Relaxed structures: P21/c SrNb2O6(010) on Pnma NdRhO3(100)

1 cell of SrNb2O6(010) on 2 of NdRhO3(100), with [100] along [010]; the film is strained by +1.1% and −2.9% in the plane and +1.2% along its normal. The learned potential PET-MAD placed the film on the substrate, for up to three pairs of terminations. DFT then relaxed up to 6 Å on each side of the interface, with the rest of the substrate held and the rest of the film rigid, and the same atoms of each slab alone.

The interface (28 Nb, 32 Nd, 180 O, 32 Rh and 14 Sr atoms), relaxed in r2SCAN+rVV10:
286
Lattice="0 7.7688 0 -10.6843 0 0 0 0 56" pbc="T T F"
O -6.288 0.103 6.691
O -0.945 0.103 6.691
O -9.947 3.733 6.662
O -4.605 3.733 6.662
O -8.24 1.857 7.443
O -2.898 1.857 7.443
Nd -5.366 5.808 7.35
Nd -0.024 5.808 7.35
O -7.682 5.692 7.81
O -2.34 5.692 7.81
Rh -7.896 7.741 7.837
Rh -2.554 7.741 7.837
Nd -5.469 1.9 7.918
Nd -0.127 1.9 7.918
Rh -8.351 3.689 7.911
Rh -3.009 3.689 7.911
O -9.703 7.432 8.884
O -4.361 7.432 8.884
O -9.689 4.467 9.122
O -4.347 4.467 9.122
O -6.922 3.406 9.467
O -1.58 3.406 9.467
O -7.043 0.295 9.635
O -1.701 0.295 9.635
O -10.122 1.937 10.349
O -4.78 1.937 10.349
Nd -8.109 5.853 10.297
Nd -2.767 5.853 10.297
Rh -10.659 0.008 10.68
Rh -5.317 0.008 10.68
Rh -10.675 3.849 10.726
Rh -5.332 3.849 10.726
O -5.87 5.814 10.896
O -0.528 5.814 10.896
Nd -7.881 1.961 11.12
Nd -2.539 1.961 11.12
O -8.999 4.293 11.888
O -3.657 4.293 11.888
O -8.999 7.36 11.888
O -3.657 7.36 11.888
O -6.328 0.408 12.516
O -0.986 0.408 12.516
O -6.328 3.476 12.516
O -0.986 3.476 12.516
Nd -10.55 5.827 13.211
Nd -5.208 5.827 13.211
O -8.6 1.942 13.463
O -3.257 1.942 13.463
Rh -8.013 0 13.658
Rh -2.671 0 13.658
Rh -8.013 3.884 13.658
Rh -2.671 3.884 13.658
O -7.427 5.827 13.852
O -2.085 5.827 13.852
Nd -5.477 1.942 14.104
Nd -0.135 1.942 14.104
O -9.698 4.293 14.799
O -4.356 4.293 14.799
O -9.698 7.36 14.799
O -4.356 7.36 14.799
O -7.027 0.408 15.427
O -1.685 0.408 15.427
O -7.027 3.476 15.427
O -1.685 3.476 15.427
Nd -8.148 5.827 16.123
Nd -2.806 5.827 16.123
O -10.098 1.942 16.375
O -4.756 1.942 16.375
Rh -5.342 0 16.569
Rh 0 0 16.569
Rh -5.342 3.884 16.569
Rh 0 3.884 16.569
O -5.928 5.827 16.763
O -0.586 5.827 16.763
Nd -7.879 1.942 17.015
Nd -2.537 1.942 17.015
O -8.999 4.293 17.711
O -3.657 4.293 17.711
O -8.999 7.36 17.711
O -3.657 7.36 17.711
O -6.328 0.408 18.338
O -0.986 0.408 18.338
O -6.328 3.476 18.338
O -0.986 3.476 18.338
Nd -10.55 5.827 19.034
Nd -5.208 5.827 19.034
O -8.6 1.942 19.286
O -3.257 1.942 19.286
Rh -8.013 0 19.48
Rh -2.671 0 19.48
Rh -8.013 3.884 19.48
Rh -2.671 3.884 19.48
O -7.427 5.827 19.674
O -2.085 5.827 19.674
Nd -5.477 1.942 19.926
Nd -0.135 1.942 19.926
O -9.698 4.293 20.622
O -4.356 4.293 20.622
O -9.698 7.36 20.622
O -4.356 7.36 20.622
O -7.027 0.408 21.25
O -1.685 0.408 21.25
O -7.027 3.476 21.25
O -1.685 3.476 21.25
Nd -8.148 5.827 21.946
Nd -2.806 5.827 21.946
O -10.098 1.942 22.197
O -4.756 1.942 22.197
Rh -5.342 0 22.392
Rh 0 0 22.392
Rh -5.342 3.884 22.392
Rh 0 3.884 22.392
O -5.928 5.827 22.586
O -0.586 5.827 22.586
Nd -7.879 1.942 22.838
Nd -2.537 1.942 22.838
O -8.999 4.293 23.534
O -3.657 4.293 23.534
O -8.999 7.36 23.534
O -3.657 7.36 23.534
O -6.387 0.385 24.144
O -6.388 3.499 24.145
O -0.9 0.416 24.177
O -0.901 3.47 24.178
Nd -10.479 5.826 24.878
Nd -5.339 5.826 24.922
O -8.629 1.941 25.112
O -3.18 1.943 25.125
Rh -8.065 0 25.312
Rh -2.602 0.002 25.254
Rh -8.065 3.881 25.313
Rh -2.603 3.884 25.255
O -2.033 5.827 25.511
Nd -5.425 1.943 25.627
O -7.595 5.825 25.584
Nd -0.128 1.942 25.839
O -4.278 4.204 26.285
O -4.275 7.446 26.28
O -9.725 4.286 26.574
O -9.726 7.366 26.572
O -6.951 0.45 26.941
O -6.959 3.43 26.949
O -1.75 0.368 27.095
O -1.748 3.522 27.093
O -5.799 5.826 27.559
Nd -2.786 5.829 27.715
O -4.912 1.941 27.987
Rh -5.311 3.996 28.007
Nd -8.17 5.814 28.009
Rh -5.303 7.656 28.001
O -10.073 1.942 28.205
Rh -0.061 3.9 28.318
Rh -0.061 7.752 28.315
Nd -2.709 1.948 28.477
Nd -7.701 1.923 28.582
O -0.659 5.826 28.598
O -6.684 4.191 29.397
O -3.792 4.23 29.421
O -3.786 7.427 29.42
O -6.673 7.464 29.383
O -9.18 4.123 29.494
O -9.169 7.527 29.473
O -1.2 0.282 30.121
O -1.206 3.605 30.118
O -6.188 1.921 30.634
O -3.133 1.945 30.88
Sr -10.056 1.957 30.973
Nb -2.839 0.015 31.079
Nb -2.829 3.927 31.078
Sr -10.35 5.848 31.052
Nb -6.298 3.756 31.158
Nb -6.327 7.655 31.187
O -2.565 5.832 31.413
O -6.378 5.795 31.629
O -7.869 0.472 32.017
O -4.698 0.081 32.147
O -7.853 3.392 32.092
O -4.678 3.799 32.151
O -10.289 0.245 32.778
O -10.296 3.686 32.763
O -2.353 0.361 33.031
O -2.35 3.52 33.023
O -8.676 5.882 33.227
Nb -8.505 4.16 33.798
Sr -4.882 5.817 33.77
Nb -8.487 0.181 33.88
O -0.989 5.811 33.853
Sr -4.185 1.928 34.05
Nb -0.889 7.626 34.143
Nb -0.874 3.715 34.192
O -8.443 1.967 34.311
O -0.812 1.932 34.73
O -6.853 4.322 34.722
O -6.84 7.388 34.674
O -9.755 4.144 35.245
O -9.758 7.512 35.245
O -4.379 4.144 35.551
O -4.377 7.515 35.559
O -6.059 1.94 35.992
O -1.552 4.295 36.009
O -1.542 7.4 36.044
Nb -6.206 3.7 36.549
Sr -9.632 1.946 36.586
O -3.086 1.956 36.613
Nb -6.221 7.64 36.595
Nb -3.12 0.141 36.972
Nb -3.136 4.082 37.019
Sr -10.396 5.827 36.977
O -6.256 5.823 36.953
O -7.802 0.374 37.521
O -7.794 3.481 37.556
O -3.288 5.84 37.578
O -4.968 0.26 38.01
O -4.965 3.631 38.015
O -10.31 0.261 38.385
O -10.307 3.629 38.378
O -2.449 3.485 38.835
O -8.628 5.84 38.814
O -2.46 0.377 38.871
Nb -8.463 0.142 39.421
Nb -8.479 4.083 39.371
Sr -5.054 5.83 39.414
O -0.913 5.821 39.436
O -8.429 1.954 39.782
Sr -4.29 1.951 39.805
Nb -0.861 3.691 39.845
Nb -0.882 7.632 39.796
O -6.883 7.401 40.348
O -0.718 1.935 40.405
O -6.894 4.292 40.382
O -9.722 4.142 40.84
O -9.717 7.512 40.833
O -4.379 4.144 41.203
O -4.377 7.515 41.211
O -6.059 1.94 41.644
O -1.552 4.295 41.661
O -1.542 7.4 41.696
Sr -9.632 1.946 42.238
Nb -6.206 3.7 42.201
Nb -6.221 7.64 42.247
O -3.086 1.956 42.265
Nb -3.12 0.141 42.624
Sr -10.396 5.827 42.629
O -6.256 5.823 42.605
Nb -3.136 4.082 42.671
O -7.802 0.374 43.173
O -7.794 3.481 43.208
O -3.288 5.84 43.23
O -4.968 0.26 43.662
O -4.965 3.631 43.667
O -10.353 0.196 44.063
O -10.336 3.674 44.063
O -2.453 0.381 44.521
O -2.444 3.483 44.499
O -8.541 5.84 44.492
Nb -8.447 4.044 45.017
Nb -8.438 0.103 45.054
Sr -5.107 5.852 45.138
O -0.959 5.813 45.338
O -8.479 1.947 45.368
Sr -4.641 1.969 45.44
Nb -0.916 7.692 45.52
Nb -0.9 3.709 45.55
O -6.822 4.068 45.971
O -6.814 7.585 45.97
O -0.677 1.917 46.051
O -9.658 4.119 46.489
O -9.652 7.503 46.484
O -4.158 4.112 46.74
O -4.165 7.656 46.744
O -6.235 1.943 47.525
O -1.388 4.091 47.511
O -1.392 7.519 47.519
Sr -9.412 1.937 47.734
O -6.217 5.824 47.826
Nb -6.392 3.887 48.025
Nb -6.381 7.757 48.026
Sr -10.24 5.81 48.056
Nb -3.216 0.047 48.268
Nb -3.224 4.031 48.279
O -2.947 1.944 48.475
O -8.021 0.072 48.766
O -8.032 3.811 48.767
O -2.989 5.832 48.891
O -4.929 0.077 49.265
O -4.934 3.775 49.251

The strained slab of P21/c SrNb2O6(010) alone (28 Nb, 84 O and 14 Sr atoms), relaxed in r2SCAN+rVV10:
126
Lattice="0 7.7688 0 -10.6843 0 0 0 0 33.6" pbc="T T F"
O -4.328 4.013 7.142
O -4.331 7.699 7.13
O -6.268 1.947 7.493
O -1.238 3.948 7.656
O -1.247 7.723 7.66
O -6.338 5.834 7.895
Nb -6.035 3.746 8.1
Nb -6.04 7.728 8.11
Sr -9.784 1.964 8.322
Nb -2.893 0.029 8.393
Nb -2.884 3.895 8.391
O -3.078 1.955 8.588
Sr -10.549 5.838 8.676
O -7.841 0.281 8.918
O -7.851 3.661 8.923
O -3.029 5.834 8.885
O -5.085 0.101 9.633
O -5.098 3.678 9.639
O -10.278 0.267 9.918
O -10.276 3.654 9.916
O -8.585 5.861 10.346
O -2.441 0.2 10.437
O -2.438 3.707 10.435
Nb -8.362 4.069 10.849
Nb -8.345 0.096 10.88
Sr -4.638 5.805 10.973
O -0.792 5.828 11.032
O -8.295 1.967 11.116
Sr -4.164 1.924 11.271
Nb -0.815 3.739 11.395
Nb -0.817 7.676 11.361
O -0.739 1.935 11.906
O -6.824 4.296 11.911
O -6.812 7.398 11.885
O -9.626 4.102 12.339
O -9.613 7.578 12.338
O -4.3 4.144 12.741
O -4.298 7.514 12.749
O -5.98 1.939 13.182
O -1.473 4.294 13.2
O -1.463 7.4 13.235
Nb -6.128 3.7 13.739
Sr -9.553 1.945 13.776
O -3.008 1.955 13.803
Nb -6.142 7.64 13.785
O -6.177 5.823 14.143
Nb -3.041 0.141 14.162
Nb -3.057 4.082 14.209
Sr -10.317 5.827 14.168
O -7.723 0.373 14.711
O -7.715 3.48 14.746
O -3.209 5.839 14.768
O -4.89 0.26 15.2
O -4.886 3.631 15.205
O -10.232 0.261 15.576
O -10.229 3.628 15.569
O -2.37 3.484 16.026
O -8.549 5.839 16.004
O -2.381 0.377 16.061
Nb -8.384 0.141 16.611
Nb -8.4 4.082 16.562
Sr -4.976 5.83 16.604
O -0.834 5.82 16.626
O -8.35 1.954 16.972
Sr -4.211 1.951 16.996
Nb -0.782 3.69 17.035
Nb -0.803 7.631 16.987
O -6.805 7.401 17.538
O -0.639 1.935 17.595
O -6.815 4.292 17.573
O -9.643 4.141 18.03
O -9.639 7.512 18.023
O -4.3 4.144 18.393
O -4.298 7.514 18.402
O -5.98 1.939 18.834
O -1.473 4.294 18.852
O -1.463 7.4 18.887
Sr -9.553 1.945 19.428
Nb -6.128 3.7 19.392
Nb -6.142 7.64 19.438
O -3.008 1.955 19.455
Nb -3.041 0.141 19.814
Sr -10.317 5.827 19.82
O -6.177 5.823 19.795
Nb -3.057 4.082 19.861
O -7.723 0.373 20.363
O -7.715 3.48 20.398
O -3.209 5.839 20.421
O -4.89 0.26 20.852
O -4.886 3.631 20.857
O -10.275 0.196 21.253
O -10.257 3.674 21.253
O -2.374 0.381 21.711
O -2.365 3.482 21.69
O -8.463 5.84 21.682
Nb -8.36 0.103 22.244
Nb -8.368 4.043 22.208
Sr -5.028 5.852 22.328
O -0.88 5.813 22.528
O -8.4 1.947 22.559
Sr -4.562 1.969 22.63
Nb -0.821 3.709 22.74
Nb -0.837 7.692 22.71
O -0.598 1.917 23.241
O -6.743 4.068 23.161
O -6.735 7.584 23.16
O -9.579 4.119 23.679
O -9.573 7.503 23.674
O -4.079 4.112 23.93
O -4.086 7.656 23.934
O -6.156 1.943 24.716
O -1.31 4.091 24.701
O -1.313 7.519 24.709
Sr -9.333 1.937 24.924
O -6.138 5.824 25.016
Nb -6.313 3.886 25.215
Sr -10.161 5.81 25.246
Nb -6.302 7.756 25.216
Nb -3.138 0.046 25.458
Nb -3.145 4.031 25.469
O -2.869 1.944 25.666
O -7.942 0.071 25.956
O -7.953 3.81 25.957
O -2.911 5.832 26.081
O -4.855 3.775 26.442
O -4.85 0.076 26.455

The interface (28 Nb, 32 Nd, 180 O, 32 Rh and 14 Sr atoms), relaxed in r2SCAN+rVV10:
286
Lattice="0 7.7688 0 -10.6843 0 0 0 0 56" pbc="T T F"
O -6.232 0.139 6.671
O -0.89 0.139 6.671
O -6.233 3.74 6.673
O -0.891 3.74 6.673
Nd -10.619 5.823 7.252
Nd -5.277 5.823 7.252
O -8.36 1.937 7.494
O -3.018 1.937 7.494
Rh -7.838 0.076 7.788
Rh -2.496 0.076 7.788
Rh -7.841 3.796 7.789
Rh -2.499 3.796 7.789
O -7.502 5.822 7.826
O -2.159 5.822 7.826
Nd -5.384 1.939 7.931
Nd -0.042 1.939 7.931
O -9.66 4.241 8.863
O -4.318 4.241 8.863
O -9.657 7.4 8.865
O -4.315 7.4 8.865
O -7.039 0.324 9.602
O -1.696 0.324 9.602
O -7.04 3.563 9.605
O -1.698 3.563 9.605
Nd -8.158 5.825 10.213
Nd -2.816 5.825 10.213
O -10.144 1.94 10.331
O -4.802 1.94 10.331
Rh -10.665 0.004 10.629
Rh -5.322 0.004 10.629
Rh -10.664 3.874 10.631
Rh -5.322 3.874 10.631
O -5.872 5.824 10.822
O -0.53 5.824 10.822
Nd -7.916 1.942 11.106
Nd -2.574 1.942 11.106
O -8.999 4.293 11.835
O -3.657 4.293 11.835
O -8.999 7.36 11.835
O -3.657 7.36 11.835
O -6.328 0.408 12.463
O -0.986 0.408 12.463
O -6.328 3.476 12.463
O -0.986 3.476 12.463
Nd -10.55 5.827 13.158
Nd -5.208 5.827 13.158
O -8.6 1.942 13.41
O -3.257 1.942 13.41
Rh -8.013 0 13.604
Rh -2.671 0 13.604
Rh -8.013 3.884 13.604
Rh -2.671 3.884 13.604
O -7.427 5.827 13.799
O -2.085 5.827 13.799
Nd -5.477 1.942 14.05
Nd -0.135 1.942 14.05
O -9.698 4.293 14.746
O -4.356 4.293 14.746
O -9.698 7.36 14.746
O -4.356 7.36 14.746
O -7.027 0.408 15.374
O -1.685 0.408 15.374
O -7.027 3.476 15.374
O -1.685 3.476 15.374
Nd -8.148 5.827 16.07
Nd -2.806 5.827 16.07
O -10.098 1.942 16.322
O -4.756 1.942 16.322
Rh -5.342 0 16.516
Rh 0 0 16.516
Rh -5.342 3.884 16.516
Rh 0 3.884 16.516
O -5.928 5.827 16.71
O -0.586 5.827 16.71
Nd -7.879 1.942 16.962
Nd -2.537 1.942 16.962
O -8.999 4.293 17.658
O -3.657 4.293 17.658
O -8.999 7.36 17.658
O -3.657 7.36 17.658
O -6.328 0.408 18.285
O -0.986 0.408 18.285
O -6.328 3.476 18.285
O -0.986 3.476 18.285
Nd -10.55 5.827 18.981
Nd -5.208 5.827 18.981
O -8.6 1.942 19.233
O -3.257 1.942 19.233
Rh -8.013 0 19.427
Rh -2.671 0 19.427
Rh -8.013 3.884 19.427
Rh -2.671 3.884 19.427
O -7.427 5.827 19.621
O -2.085 5.827 19.621
Nd -5.477 1.942 19.873
Nd -0.135 1.942 19.873
O -9.698 4.293 20.569
O -4.356 4.293 20.569
O -9.698 7.36 20.569
O -4.356 7.36 20.569
O -7.027 0.408 21.197
O -1.685 0.408 21.197
O -7.027 3.476 21.197
O -1.685 3.476 21.197
Nd -8.148 5.827 21.892
Nd -2.806 5.827 21.892
O -10.098 1.942 22.144
O -4.756 1.942 22.144
Rh -5.342 0 22.339
Rh 0 0 22.339
Rh -5.342 3.884 22.339
Rh 0 3.884 22.339
O -5.928 5.827 22.533
O -0.586 5.827 22.533
Nd -7.879 1.942 22.785
Nd -2.537 1.942 22.785
O -8.999 4.293 23.48
O -3.657 4.293 23.48
O -8.999 7.36 23.48
O -3.657 7.36 23.48
O -6.273 0.39 24.119
O -1.026 0.396 24.09
O -6.275 3.492 24.118
O -1.025 3.487 24.091
Nd -5.158 5.825 24.828
Nd -10.65 5.828 24.852
O -8.499 1.942 25.039
O -3.29 1.938 25.105
Rh -7.967 3.908 25.233
Rh -2.692 3.878 25.248
Rh -7.965 7.746 25.234
Rh -2.691 7.767 25.249
O -7.382 5.827 25.521
O -2.196 5.822 25.502
Nd -0.037 1.942 25.582
Nd -5.532 1.941 25.728
O -9.613 4.322 26.298
O -9.616 7.338 26.295
O -4.371 4.283 26.489
O -4.365 7.355 26.494
O -1.553 0.446 26.887
O -1.562 3.432 26.89
O -7.103 0.341 27.061
O -7.105 3.543 27.054
Nd -8.178 5.83 27.744
O -9.968 1.944 27.825
Nd -2.76 5.804 27.866
O -0.479 5.829 27.855
Rh -10.584 0.008 28.006
O -4.949 1.937 28.039
Rh -10.589 3.878 28.003
Rh -5.394 3.931 28.24
Rh -5.388 7.713 28.243
Nd -2.665 1.92 28.338
O -5.968 5.822 28.542
Nd -7.799 1.949 28.581
O -3.724 4.081 29.303
O -3.705 7.546 29.299
O -1.135 3.36 29.45
O -9.052 4.068 29.425
O -9.055 7.59 29.438
O -1.108 0.533 29.484
O -6.453 0.361 30.1
O -6.463 3.523 30.108
O -0.74 5.75 30.628
Sr -4.759 5.832 30.87
Nb -8.081 3.993 31.1
O -7.591 5.837 31.091
Nb -0.826 7.498 31.123
Nb -8.082 7.742 31.11
Nb -0.839 3.723 31.222
O -8.31 1.941 31.258
Sr -4.829 1.972 31.337
O -0.783 1.921 31.778
O -2.449 4.246 31.997
O -9.89 4.156 32.127
O -2.422 7.328 32.059
O -9.883 7.474 32.138
O -4.848 4.149 32.774
O -4.844 7.55 32.753
O -7.639 4.049 33.099
O -7.631 7.629 33.106
O -3.217 1.978 33.289
Sr -9.834 1.911 33.668
Nb -2.987 0.232 33.813
O -6.097 1.924 33.83
Nb -2.984 4.054 33.876
Sr -9.371 5.807 34.131
Nb -6.088 3.745 34.162
Nb -6.073 7.614 34.195
O -2.942 5.852 34.296
O -1.358 0.417 34.734
O -1.355 3.519 34.686
O -6.099 5.806 34.679
O -4.279 0.221 35.243
O -4.273 3.649 35.247
O -9.571 0.249 35.564
O -9.569 3.62 35.572
O -6.744 0.4 36.022
O -0.567 5.814 36.005
O -6.735 3.505 36.057
Nb -0.729 3.745 36.608
O -8.279 5.83 36.626
Sr -4.14 5.819 36.599
Nb -0.715 7.574 36.562
Nb -8.329 0.187 37.032
Sr -4.904 1.932 36.99
O -0.764 1.928 36.965
Nb -8.312 4.015 36.985
O -2.311 4.247 37.534
O -8.48 1.945 37.591
O -2.302 7.354 37.569
O -10.161 4.134 38.022
O -10.158 7.505 38.028
O -4.819 4.135 38.398
O -4.816 7.502 38.391
O -3.136 1.945 38.827
O -7.641 7.359 38.848
O -7.653 4.251 38.884
Nb -2.987 0.188 39.385
Sr -10.247 1.935 39.427
O -6.105 1.926 39.449
Nb -2.972 4.016 39.434
Nb -6.074 3.737 39.81
Sr -9.482 5.825 39.818
O -2.937 5.828 39.795
Nb -6.054 7.564 39.858
O -1.403 0.397 40.395
O -1.392 3.506 40.361
O -5.91 5.809 40.418
O -4.226 3.617 40.846
O -4.23 0.247 40.853
O -9.571 0.249 41.216
O -9.569 3.62 41.224
O -6.744 0.4 41.674
O -6.735 3.505 41.709
O -0.567 5.814 41.657
Nb -0.715 7.574 42.214
Nb -0.729 3.745 42.26
O -8.279 5.83 42.278
Sr -4.14 5.819 42.251
Sr -4.904 1.932 42.643
O -0.764 1.928 42.618
Nb -8.312 4.015 42.637
Nb -8.329 0.187 42.684
O -8.48 1.945 43.243
O -2.311 4.247 43.186
O -2.302 7.354 43.221
O -10.161 4.134 43.675
O -10.158 7.505 43.68
O -4.862 4.07 44.076
O -4.844 7.548 44.076
O -3.05 1.945 44.505
O -7.646 4.255 44.534
O -7.637 7.356 44.513
Nb -2.955 0.149 45.031
Nb -2.947 3.977 45.067
Sr -10.3 1.957 45.151
O -6.151 1.918 45.351
O -2.987 5.821 45.382
Nb -6.108 3.797 45.533
Sr -9.833 5.843 45.453
Nb -6.092 7.583 45.563
O -1.33 0.173 45.984
O -1.322 3.689 45.983
O -5.869 5.791 46.064
O -4.166 0.224 46.502
O -4.16 3.608 46.497
O -9.35 0.217 46.753
O -9.357 3.762 46.757
O -6.581 0.196 47.524
O -6.585 3.625 47.532
O -0.743 5.817 47.538
Sr -3.92 5.811 47.747
O -0.725 1.929 47.839
Nb -0.889 3.862 48.039
Nb -0.9 7.761 48.038
Sr -4.748 1.915 48.069
Nb -8.416 0.136 48.292
Nb -8.409 3.921 48.281
O -8.14 5.818 48.489
O -2.53 3.946 48.779
O -2.54 7.685 48.78
O -8.182 1.938 48.904
O -10.122 3.951 49.278
O -10.127 7.649 49.264
